Relaxed structures: amorphous SiO2/HfO2 with an oxide layer of 75% Nd and 25% V

Each slab has the added oxide between SiO2 below and HfO2 above. Learned potentials melted, quenched and relaxed it. DFT then relaxed only its middle, for up to 12 steps.

A slab (Hf24Nd6O110Si24V2), relaxed in r2SCAN:
166
Lattice="10.5 0 0 0 10.5 0 0 0 29" pbc="T T F"
O 7.008 1.477 5.024
O 7.602 4.289 5.058
O 7.91 9.407 5.11
O 3.692 1.853 5.225
O 3.615 4.779 5.325
O 8.846 6.849 5.283
O 2.352 7.379 5.4
O 5.194 10.15 5.429
O 0.074 8.82 5.633
O 2.514 9.981 5.727
Si 6.789 10.482 5.669
Si 7.038 2.917 5.794
Si 9.007 8.393 5.836
Si 7.943 5.652 5.93
Si 3.836 0.393 5.979
Si 3.943 3.288 5.979
Si 2.973 6.073 6.148
Si 1.629 8.667 6.121
O 6.534 6.389 6.242
O 5.534 3.272 6.335
O 1.665 5.462 6.899
O 8.116 2.613 6.96
O 2.869 3.189 7.209
O 4.109 6.675 7.154
O 8.678 5.124 7.294
O 6.96 10.434 7.29
O 8.649 8.45 7.434
O 0.127 3.354 7.513
O 3.984 0.674 7.584
Si 5.672 6.67 7.573
Si 1.584 4.051 7.677
O 1.655 8.47 7.747
Si 9.042 3.619 7.808
Si 7.398 9.168 8.21
O 6.181 8.06 8.269
O 5.913 5.393 8.541
Si 3.232 0.639 9.083
O 1.853 1.452 9.214
O 1.644 4.481 9.263
Si 1.53 8.691 9.315
O 8.888 3.458 9.4
O 2.831 9.612 9.646
O 7.954 9.594 9.653
O 0.141 9.383 9.806
O 1.461 7.186 9.905
O 4.328 1.242 10.138
Si 5.867 5.054 10.108
O 5.012 3.718 10.293
Si 1.273 5.653 10.331
Si 9.238 9.431 10.654
Si 8.905 4.276 10.824
O 10.216 5.316 10.774
O 5.037 6.259 10.791
O 7.352 4.93 10.882
Nd 0.694 1.898 11.081
Si 4.338 2.507 11.161
O 2.453 5.5 11.45
O 8.989 8.049 11.505
O 9.4 0.222 11.597
O 2.907 2.758 11.872
Si 3.845 6.247 11.905
O 9.18 3.223 11.98
O 3.661 7.825 12.194
O 5.438 2.382 12.404
O 4.067 10.372 12.911
O 4.402 5.352 13.123
Si 8.598 7.754 13.062
O 1.145 1.164 13.155
Si 3.754 8.889 13.377
O 7.811 6.41 13.494
Nd 6.472 4.516 13.552
O 7.71 8.958 13.673
Nd 8.615 0.606 13.835
O 1.793 6.46 13.75
O 10.022 7.866 13.918
O 2.029 9.066 13.881
Hf 4.756 1.417 14.04
Nd 2.406 4.332 14.148
Si 1.541 0.193 14.32
Si 1.045 7.663 14.373
O 6.473 1.071 14.676
O 10.347 4.508 14.743
O 4.538 8.468 14.708
O 4.502 3.243 14.951
O 0.172 10.32 15.079
O 2.847 0.631 15.239
O 8.883 2.384 15.389
O 6.085 5.332 15.655
Nd 6.969 7.86 15.743
O 1.192 2.644 15.922
V 10.161 3.477 16.003
O 1.13 7.792 16.017
O 2.867 5.371 16.097
O 8.283 10.17 16.058
V 5.226 4.096 16.604
Nd 3.392 8.92 16.716
Hf 10.036 9.395 16.834
O 6.418 2.989 16.914
Hf 7.98 1.429 17.178
Hf 2.429 1.585 17.248
O 0.064 4.804 17.294
O 8.782 7.875 17.341
O 5.42 8.117 17.338
Hf 1.625 6.05 17.389
O 3.705 3.107 17.52
O 1.341 10.266 17.562
O 3.977 0.355 17.829
O 9.211 2.97 17.77
O 9.488 0.348 18.119
O 5.032 5.059 18.06
O 3.051 7.314 18.432
O 6.758 0.701 18.545
O 0.487 7.38 18.622
O 1.507 2.162 18.896
O 1.872 4.843 19.112
Hf 5.267 7.185 19.117
Hf 10.46 3.787 19.218
O 7.128 6.828 19.227
Hf 5.12 0.427 19.447
Hf 3.705 3.993 19.415
Hf 9.001 7.346 19.403
Hf 0.386 0.391 19.582
O 9.746 5.54 20.048
Hf 1.873 7.738 20.045
O 4.85 9.001 20.045
O 1.918 9.575 20.015
O 4.522 2.233 20.079
O 9.769 9.117 20.126
O 9.923 2.099 20.186
O 4.355 5.717 20.219
O 3.14 0.407 21.762
O 8.389 0.39 21.762
O 3.14 3.901 21.756
O 8.389 3.891 21.756
O 3.139 7.41 21.759
O 8.389 7.394 21.76
O 0.419 0.401 21.958
O 5.669 0.399 21.955
O 0.419 3.898 21.958
O 5.668 3.898 21.952
O 0.417 7.403 21.959
O 5.668 7.402 21.954
Hf 4.553 2.149 22.241
Hf 9.805 2.148 22.243
Hf 9.807 5.647 22.243
Hf 4.557 5.65 22.237
Hf 4.552 9.151 22.244
Hf 9.803 9.15 22.246
Hf 1.889 0.403 23.349
Hf 7.138 0.394 23.346
Hf 1.894 3.901 23.344
Hf 7.141 3.893 23.342
Hf 1.891 7.404 23.346
Hf 7.14 7.394 23.345
O 8.434 2.142 23.715
O 3.187 2.156 23.718
O 8.438 5.638 23.715
O 3.19 5.653 23.71
O 8.434 9.139 23.72
O 3.185 9.155 23.719
O 5.992 2.147 23.769
O 0.744 2.153 23.774
O 5.996 5.647 23.766
O 0.749 5.653 23.769
O 5.991 9.146 23.773
O 0.742 9.155 23.775

A slab (Hf24Nd6O110Si24V2), relaxed in r2SCAN:
166
Lattice="10.5 0 0 0 10.5 0 0 0 30" pbc="T T F"
O 0.666 5.363 5.41
O 9.705 2.914 5.492
O 2.442 7.147 5.78
O 10.183 0.298 5.919
O 4.953 0.424 5.851
O 7.594 1.298 5.93
O 0.193 8.203 6.017
O 2.316 9.972 6.017
Si 10.303 4.247 6.226
Si 0.956 6.766 6.234
Si 9.18 1.547 6.269
O 4.221 5.457 6.258
O 5.508 2.968 6.386
Si 6.073 1.426 6.533
O 6.653 5.391 6.524
O 4.506 8.368 6.479
Si 0.749 9.684 6.482
Si 3.874 9.891 6.554
O 9.153 5.271 6.685
Si 3.725 6.947 6.716
Si 5.353 4.503 6.903
O 0.578 3.699 7.547
Si 7.882 5.614 7.529
O 0.909 6.389 7.833
O 9.308 1.839 7.867
O 6.154 0.969 8.099
O 0.769 9.697 8.116
O 3.804 10.355 8.118
O 7.91 7.113 8.18
O 3.369 6.848 8.312
O 5.13 4.514 8.524
Si 10.492 2.656 8.643
O 7.689 4.542 8.75
O 1.204 1.643 9.021
Si 2.011 6.292 9.018
Si 4.909 0.551 9.068
Si 1.111 0.092 9.489
O 4.071 1.863 9.579
Si 6.292 4.581 9.615
O 2.113 4.829 9.672
Si 7.71 6.904 9.889
O 10.276 3.506 10.038
O 6.29 6.083 10.21
O 1.437 7.299 10.16
O 7.342 8.397 10.335
O 5.618 10.322 10.316
O 10.32 10.314 10.398
O 2.364 0.225 10.643
O 6.412 3.362 10.685
Si 1.14 4.118 10.771
O 8.798 6.111 10.751
Si 3.114 1.718 10.895
Si 6.747 9.576 11.214
O 2.023 2.864 11.299
Si 0.704 7.085 11.605
O 8.112 10.319 11.724
O 4.409 4.435 11.837
O 0.67 5.358 11.779
O 9.994 8.185 11.848
Si 9.659 9.79 11.772
Si 5.322 3.152 11.981
O 4.299 1.818 12.052
Nd 8.458 4.207 12.333
O 5.967 9.222 12.588
O 1.812 7.551 12.683
O 9.923 2.623 12.899
Nd 3.548 6.048 13.1
O 10.331 10.464 13.096
O 6.415 3.002 13.152
O 5.933 6.569 13.454
Si 10.178 1.452 13.977
V 5.722 8.12 13.966
Nd 2.036 9.493 14.08
O 4.047 8.138 14.27
O 8.35 5.053 14.428
O 2.467 4.827 14.486
O 1.174 1.32 14.674
Nd 5.774 1.614 15.038
O 3.686 0.362 15.093
O 9.025 1.404 15.102
O 6.731 8.571 15.271
O 3.945 2.991 15.704
O 0.965 8.384 15.677
Si 2.848 4.224 15.892
V 7.782 4.797 16
O 6.725 3.496 16.161
Hf 2.583 1.457 16.271
O 6.9 6.194 16.635
O 1.699 3.37 16.723
O 6.074 0.533 16.938
Si 0.37 9.121 16.947
O 9.27 9.397 16.857
O 9.108 4.514 17.049
O 3.237 5.357 16.988
Hf 7.726 8.123 17.039
O 1.161 0.088 17.056
Nd 9.428 1.675 17.39
O 3.402 0.893 18.126
Nd 5.284 5.099 18.362
O 8.579 7.039 18.506
O 0.705 8.593 18.467
O 6.727 8.854 18.515
Hf 5.36 10.407 18.59
O 3.699 3.468 18.72
Hf 2.033 4.68 18.669
O 0.183 3.459 18.802
O 3.802 9.025 18.844
O 7.943 1.437 18.99
O 7.322 4.208 19.046
Hf 1.985 10.214 19.134
Hf 9.194 5.014 19.182
O 0.162 0.747 19.282
O 0.556 5.983 19.253
O 3.256 6.072 19.514
O 5.49 1.279 20.035
O 5.76 6.623 19.953
Hf 7.185 2.643 20.285
Hf 0.063 7.673 20.29
Hf 4.016 7.698 20.336
Hf 7.385 7.768 20.293
Hf 0.459 2.31 20.425
Hf 3.843 2.413 20.358
O 2.265 1.098 20.597
O 2.023 3.699 20.709
O 1.961 8.727 20.73
O 9.112 3.471 20.804
O 5.425 3.705 20.835
O 8.949 6.328 20.767
O 5.633 8.994 20.848
O 9.063 8.957 20.755
O 0.301 7.764 22.445
O 7.294 7.764 22.448
O 0.292 2.513 22.463
O 3.795 2.51 22.458
O 7.294 2.514 22.457
O 3.795 7.762 22.456
O 0.3 5.038 22.647
O 3.798 5.038 22.648
O 7.298 5.042 22.646
O 0.298 10.293 22.642
O 7.296 10.292 22.649
O 3.799 10.289 22.654
Hf 2.049 3.923 22.941
Hf 5.548 3.924 22.937
Hf 9.047 3.926 22.942
Hf 2.047 9.175 22.933
Hf 5.548 9.176 22.939
Hf 9.048 9.179 22.927
Hf 0.297 1.258 24.043
Hf 3.799 1.261 24.043
Hf 7.298 1.263 24.041
Hf 0.301 6.515 24.031
Hf 3.799 6.509 24.038
Hf 7.299 6.514 24.034
O 2.047 2.555 24.417
O 5.545 2.555 24.412
O 9.041 2.559 24.419
O 2.042 7.807 24.408
O 5.551 7.804 24.411
O 9.049 7.81 24.398
O 2.044 0.113 24.462
O 5.55 0.113 24.47
O 9.05 0.115 24.459
O 2.05 5.365 24.463
O 5.549 5.363 24.462
O 9.05 5.369 24.461

A slab (Hf24Nd6O110Si24V2), relaxed in r2SCAN:
166
Lattice="10.5 0 0 0 10.5 0 0 0 30" pbc="T T F"
O 9.567 7.525 5.306
O 6.724 8.22 5.285
O 1.742 6.793 5.762
O 4.538 7.1 5.806
Si 8.147 7.855 6.074
Si 5.357 8.448 6.223
Si 0.199 6.823 6.284
O 7.968 3.675 6.455
O 10.166 5.298 6.534
Si 3.17 6.574 6.534
O 4.016 9.436 6.565
O 6.979 1.038 6.747
O 5.403 3.307 6.735
O 3.407 5.007 6.786
O 7.877 6.436 6.919
O 8.493 9.266 6.856
Si 6.842 2.643 7.082
Si 8.683 5.002 7.14
O 6.141 8.973 7.58
Si 7.304 10.127 7.568
Si 4.506 4.257 7.701
O 0.11 7.643 7.686
O 3.148 7.397 7.939
Si 3.329 9.028 8.013
O 1.824 9.548 8.263
O 5.345 5.358 8.615
O 6.963 2.756 8.692
O 3.683 3.305 8.712
O 8.854 4.557 8.713
Si 0.592 8.653 8.85
O 7.638 0.006 9.094
O 9.391 1.949 9.34
O 4.172 9.455 9.329
O 10.077 9.801 9.333
Si 8.339 3.211 9.484
Si 9.032 0.408 9.812
O 0.853 7.561 9.987
Si 5.216 5.805 10.192
Si 3.53 3.317 10.343
O 6.752 6.108 10.615
O 4.366 7.174 10.694
Si 4.789 8.81 10.689
O 2.007 3.759 10.766
O 3.982 1.884 10.928
O 4.495 4.542 10.912
O 6.421 8.673 10.923
O 8.127 3.49 11.08
O 8.962 7.451 11.266
O 8.867 0.264 11.394
Si 0.091 7.318 11.375
Si 7.326 7.389 11.444
O 4.062 9.781 11.772
O 0.736 5.92 11.916
Si 1.256 4.34 12.087
Si 3.783 0.871 12.238
O 0.833 8.491 12.229
O 10.403 3.51 12.379
Si 8.813 3.354 12.557
Si 8.691 0.327 13.003
O 2.436 1.3 12.971
O 7.02 7.097 12.997
O 8.464 1.934 13.277
O 2.29 4.478 13.309
O 4.926 1.186 13.366
Nd 2.79 6.844 13.583
O 7.518 9.976 13.626
Si 0.414 8.993 13.728
O 10.115 10.393 13.7
O 8.21 4.293 13.764
O 4.853 8.37 14.084
O 4.826 5.884 14.202
Si 5.901 7.117 14.158
O 10.09 7.735 14.253
O 1.866 9.031 14.477
Nd 3.392 2.727 14.64
O 5.787 3.247 14.596
Nd 5.737 10.324 14.964
V 7.325 3.319 15.051
O 6.64 7.124 15.611
O 7.583 1.598 15.743
O 2.385 6.159 15.706
O 3.468 0.697 15.88
Nd 8.956 7.538 16.102
Hf 2.216 9.77 16.325
O 0.886 4.017 16.545
O 7.328 4.121 16.527
O 10.204 1.307 16.645
Nd 4.63 6.133 16.635
O 3.919 3.862 16.681
O 7.753 9.724 16.688
Si 1.411 5.533 16.849
O 0.292 9.207 16.818
V 8.59 0.765 16.935
O 3.463 8.428 17.022
O 0.13 6.406 17.198
Hf 0 2.932 17.959
O 8.336 2.025 18.154
O 2.42 5.431 18.232
O 1.995 2.474 18.482
O 5.518 5.047 18.538
O 5.604 7.689 18.466
O 8.888 7.899 18.472
O 5.489 2.454 18.572
Hf 3.754 3.564 18.628
O 9.104 4.297 18.592
O 2.091 10.101 18.577
O 5.541 10.234 18.692
O 8.973 10.333 18.723
Hf 7.118 3.696 18.8
Hf 0.135 9.06 18.797
Hf 3.96 8.967 18.939
Hf 7.213 8.924 19.02
O 0.79 7.498 19.802
O 0.072 2.108 19.894
Nd 9.21 6.136 19.948
Hf 1.971 1.089 20.097
Hf 5.457 1.147 20.183
Hf 2.095 6.051 20.212
Hf 5.56 6.309 20.162
O 3.726 7.417 20.173
Hf 8.875 1.132 20.282
O 3.693 2.157 20.306
O 7.238 2.29 20.406
O 7.169 7.525 20.426
O 3.808 4.842 20.535
O 7.147 4.889 20.507
O 0.287 10.18 20.601
O 3.769 10.182 20.619
O 7.264 10.203 20.644
O 0.535 4.88 20.656
O 2.041 0.814 22.294
O 5.552 0.815 22.291
O 9.046 0.821 22.291
O 2.049 6.063 22.286
O 5.544 6.066 22.288
O 9.045 6.068 22.286
O 2.047 3.534 22.482
O 5.545 3.536 22.479
O 9.046 3.541 22.486
O 2.044 8.786 22.483
O 5.545 8.788 22.488
O 9.044 8.791 22.482
Hf 0.297 4.652 22.769
Hf 3.796 4.652 22.769
Hf 7.295 4.654 22.769
Hf 0.294 9.906 22.775
Hf 3.795 9.9 22.774
Hf 7.295 9.906 22.776
Hf 2.045 2.067 23.877
Hf 5.546 2.068 23.873
Hf 9.045 2.068 23.878
Hf 2.044 7.314 23.872
Hf 5.544 7.315 23.875
Hf 9.044 7.318 23.871
O 3.797 0.771 24.243
O 0.297 6.022 24.24
O 3.795 6.019 24.244
O 7.294 6.022 24.243
O 0.292 0.772 24.252
O 7.299 0.773 24.251
O 0.296 3.215 24.3
O 3.796 3.213 24.299
O 7.293 3.216 24.298
O 0.293 8.463 24.299
O 3.792 8.462 24.302
O 7.295 8.464 24.301

A slab (Hf24Nd6O110Si24V2), relaxed in r2SCAN:
166
Lattice="10.5 0 0 0 10.5 0 0 0 29" pbc="T T F"
O 8.241 4.316 5.048
O 5.349 4.508 5.181
O 0.232 5.026 5.167
O 10.277 2.437 5.569
O 2.716 5.594 5.581
O 0.695 7.567 5.638
Si 9.689 3.949 5.753
O 0.072 10.287 5.816
Si 6.854 4.629 5.863
O 8.18 1.117 6.01
Si 1.188 6.043 5.985
O 2.595 9.152 5.997
Si 3.985 4.705 6.106
O 5.634 1.477 6.229
O 3.477 3.138 6.345
Si 0.996 9.025 6.304
Si 9.772 1.103 6.368
O 6.851 6.189 6.372
O 5.046 8.304 6.809
Si 7.044 1.832 6.925
Si 4.295 1.884 7.042
O 6.988 3.467 7.014
Si 3.743 9.258 7.146
Si 5.669 6.847 7.312
O 3.729 0.395 7.359
O 9.613 4.097 7.381
O 4.532 5.652 7.357
O 0.929 5.877 7.596
O 0.747 9.041 7.915
O 9.845 1.242 8.019
O 7.288 1.22 8.421
O 4.702 2.615 8.426
Si 10.188 5.199 8.419
O 3.22 8.6 8.539
O 8.946 6.193 8.704
O 6.398 7.083 8.737
Si 8.617 0.348 8.949
O 8.331 9.043 9.045
O 2.906 4.306 9.246
Si 1.834 9.153 9.228
Si 7.912 7.368 9.306
Si 4.314 3.577 9.605
O 0.291 4.758 9.832
O 2.17 0.168 9.851
O 5.558 4.552 9.877
Si 1.699 4.174 10.338
O 9.011 0.744 10.442
O 1.372 2.591 10.529
O 1.391 8.215 10.493
Si 2.502 1.468 10.807
O 3.898 2.441 10.776
O 7.44 6.698 10.772
Si 6.21 5.596 10.998
O 2.31 4.934 11.618
O 4.842 6.268 11.555
O 5.283 0.37 11.817
O 6.834 4.456 11.958
Si 8.89 0.903 12.063
Si 1.394 7.871 12.114
O 2.488 1.081 12.374
O 8.171 2.32 12.411
Si 3.533 5.727 12.401
O 0.092 7.01 12.517
O 7.97 10.165 12.571
O 10.375 0.807 12.685
O 2.762 7.16 12.688
O 1.502 9.25 12.949
V 6.203 10.093 12.948
Si 7.941 3.845 12.994
O 9.32 4.68 13.008
Nd 5.043 2.522 13.193
Si 1.305 0.343 13.283
O 4.12 4.693 13.47
O 5.61 8.611 13.533
Si 9.902 6.096 13.708
O 6.029 0.673 14.252
O 7.064 3.808 14.355
O 8.571 6.689 14.416
O 1.715 0.546 14.789
O 0.394 5.579 14.877
Nd 3.285 8.612 15.03
O 4.35 2.484 15.326
O 9.738 2.464 15.263
O 3.237 6.447 15.402
O 1.01 7.993 15.619
Nd 7.157 8.165 15.558
O 9.006 9.579 15.663
Nd 4.885 4.854 15.91
Nd 8.962 4.44 15.954
O 5.111 9.502 16.043
Hf 5.242 0.939 16.447
Hf 9.006 1.004 16.401
Nd 1.758 2.434 16.362
O 7.133 1.58 16.473
V 10.303 8.539 16.682
Hf 1.75 6.087 16.798
O 5.925 6.76 16.88
O 3.023 4.441 17.094
O 0.439 4.513 17.141
O 8.796 7.533 17.236
O 3.257 0.907 17.313
O 0.397 9.934 17.315
O 0.004 1.752 17.604
O 3.29 7.421 17.822
O 0.631 7.473 18.059
O 8.571 3.925 18.163
O 5.407 4.012 18.197
O 8.586 0.342 18.347
O 5.475 0.399 18.444
Hf 5.394 7.309 18.777
O 1.829 2.861 18.915
Hf 0.109 3.994 19.064
Hf 0.015 0.428 19.188
Hf 3.556 0.429 19.213
Hf 3.443 4.073 19.154
O 1.799 5.526 19.193
O 6.888 8.657 19.185
Hf 8.6 7.394 19.295
Hf 7.044 4.005 19.381
O 6.969 6.115 19.399
O 1.766 9.782 19.403
Hf 2.249 7.691 19.458
Hf 7.113 0.285 19.591
O 4.185 8.942 19.785
O 4.127 2.233 19.912
O 9.65 5.721 19.873
O 4.31 5.905 19.854
O 9.598 9.143 19.896
O 6.885 2.168 19.975
O 9.918 2.22 19.968
O 3.011 0.459 21.48
O 8.261 0.462 21.482
O 3.013 3.966 21.481
O 8.263 3.959 21.482
O 3.012 7.461 21.481
O 8.262 7.463 21.481
O 0.289 0.459 21.678
O 5.542 0.462 21.678
O 0.293 3.961 21.677
O 5.541 3.961 21.679
O 0.291 7.457 21.678
O 5.541 7.463 21.677
Hf 4.429 2.21 21.962
Hf 9.678 2.211 21.964
Hf 4.427 5.712 21.964
Hf 9.678 5.708 21.965
Hf 4.427 9.212 21.963
Hf 9.677 9.208 21.963
Hf 1.764 0.459 23.065
Hf 7.015 0.461 23.069
Hf 1.765 3.96 23.068
Hf 7.015 3.96 23.068
Hf 1.765 7.458 23.068
Hf 7.013 7.461 23.067
O 3.061 2.212 23.433
O 8.312 2.214 23.439
O 3.061 5.714 23.44
O 8.309 5.712 23.436
O 3.062 9.21 23.438
O 8.312 9.211 23.44
O 0.62 2.211 23.491
O 5.869 2.21 23.493
O 0.618 5.709 23.494
O 5.868 5.712 23.491
O 0.62 9.209 23.488
O 5.87 9.213 23.491

A slab (Hf24Nd6O110Si24V2), relaxed in r2SCAN:
166
Lattice="10.5 0 0 0 10.5 0 0 0 30" pbc="T T F"
O 6.974 1.133 5.455
O 4.211 0.313 5.636
O 9.504 0.503 5.645
O 8.792 3.213 5.645
O 1.548 0.157 5.679
Si 8.408 1.641 6.044
O 10.424 8.464 6.173
Si 5.689 0.572 6.306
O 9.564 5.928 6.293
Si 0.152 10.073 6.339
Si 2.854 0.858 6.351
O 3.076 2.492 6.426
Si 8.686 4.574 6.59
O 7.142 5.053 6.572
O 6.045 9.573 6.8
Si 9.586 7.378 7.07
O 4.683 4.481 7.189
O 8.088 7.968 7.169
O 5.433 1.809 7.342
Si 4.251 2.934 7.488
Si 5.97 5.375 7.636
O 8.391 1.663 7.679
O 5.741 6.997 7.715
Si 6.633 8.383 7.713
O 2.651 0.529 7.962
O 0.504 2.255 8.017
O 0.215 10.229 7.974
O 9.149 4.119 8.084
Si 9.465 2.589 8.48
Si 1.196 0.878 8.595
O 10.138 7.206 8.604
O 3.826 2.789 9.028
O 6.43 4.784 9.071
O 6.766 9.087 9.155
O 5.151 0.488 9.954
O 9.427 2.468 10.076
Si 9.713 6.757 10.11
O 1.145 1.009 10.193
Si 4.46 1.919 10.254
O 8.103 6.448 10.262
Si 6.355 9.983 10.423
O 0.059 5.448 10.491
Si 6.775 5.548 10.479
O 5.362 6.393 10.648
O 2.674 5.634 10.803
O 5.628 2.826 10.876
O 7.673 0.222 11.013
Si 0.186 2.055 11.029
O 10.139 7.916 11.194
O 3.369 1.823 11.466
O 1.038 3.36 11.489
Si 1.26 5.01 11.49
Si 4.045 6.079 11.541
O 5.767 9.005 11.56
O 6.929 4.603 11.843
O 9.978 1.164 12.178
Si 5.598 3.698 12.224
Si 8.501 0.462 12.406
O 4.407 4.785 12.447
O 3.97 7.402 12.586
O 1.251 5.66 12.936
Si 5.52 8.118 12.865
V 9.827 8.053 12.95
Si 3.578 1.895 13.06
O 8.767 9.476 13.091
O 6.398 6.905 13.32
O 7.687 1.362 13.427
O 5.036 2.643 13.385
O 9.046 6.729 13.428
O 3.709 0.377 13.591
O 2.426 2.583 13.952
O 0.564 8.348 14.114
O 5.668 9.209 14.109
Nd 2.449 6.771 14.496
Si 4.553 10.208 14.768
O 0.206 1.024 15.076
O 10.225 3.563 15.119
Nd 7.355 5.972 15.105
V 1.018 2.477 15.157
Nd 8.246 2.223 15.359
O 6.648 3.841 15.45
O 3.607 9.008 15.403
O 3.102 5.024 15.487
O 5.216 0.613 15.909
Nd 4.353 3.393 16.047
O 8.549 7.779 16.146
Nd 10.28 9.338 16.25
O 5.701 6.798 16.567
Nd 6.694 8.971 16.596
O 8.507 0.346 16.684
O 1.822 2.511 16.661
O 2.02 7.754 16.892
Si 2.973 9.101 16.911
O 1.993 10.361 16.934
O 4.168 9.381 18.003
O 4.295 4.48 18.074
O 10.318 2.409 18.43
O 7.245 5.078 18.375
O 10.46 5.234 18.387
O 10.434 10.43 18.447
Hf 1.585 1.249 18.457
O 3.609 1.952 18.47
O 6.946 2.272 18.455
Hf 5.422 6.178 18.507
O 10.4 7.785 18.47
O 6.913 10.247 18.533
Hf 1.592 6.5 18.638
O 7.131 7.641 18.569
Hf 8.687 0.998 18.756
O 3.553 6.997 18.837
Hf 5.319 0.979 18.896
Hf 8.791 6.337 18.894
O 1.968 4.804 19.797
O 2.009 10.03 19.77
Hf 0.075 3.739 19.929
Hf 3.685 3.663 19.857
Hf 7.089 3.722 19.977
Hf 3.617 8.708 20.007
Hf 0.087 9.083 20.02
Hf 7.01 8.923 20.103
O 8.765 10.101 20.248
O 1.72 2.318 20.317
O 5.369 4.829 20.253
O 8.838 4.869 20.312
O 5.159 10.091 20.32
O 5.325 2.286 20.446
O 8.746 2.324 20.431
O 1.656 7.566 20.409
O 5.391 7.552 20.443
O 8.813 7.582 20.504
O 0.052 3.463 22.121
O 3.545 3.463 22.118
O 7.056 3.461 22.12
O 0.051 8.712 22.114
O 3.548 8.711 22.113
O 7.056 8.711 22.114
O 0.049 0.935 22.315
O 3.547 0.934 22.312
O 7.052 0.933 22.31
O 0.048 6.182 22.313
O 3.55 6.183 22.313
O 7.049 6.181 22.309
Hf 1.798 2.05 22.604
Hf 5.299 2.048 22.597
Hf 8.801 2.052 22.602
Hf 1.798 7.297 22.595
Hf 5.3 7.298 22.598
Hf 8.799 7.299 22.596
Hf 0.048 4.712 23.706
Hf 3.548 4.711 23.704
Hf 7.049 4.714 23.703
Hf 0.049 9.959 23.701
Hf 3.548 9.959 23.699
Hf 7.051 9.963 23.7
O 1.798 0.605 24.13
O 5.3 0.607 24.122
O 8.799 0.609 24.129
O 1.801 3.416 24.08
O 5.296 3.417 24.068
O 8.804 3.417 24.079
O 1.798 5.859 24.127
O 5.301 5.859 24.13
O 8.795 5.86 24.127
O 1.801 8.662 24.07
O 5.3 8.666 24.068
O 8.802 8.666 24.071
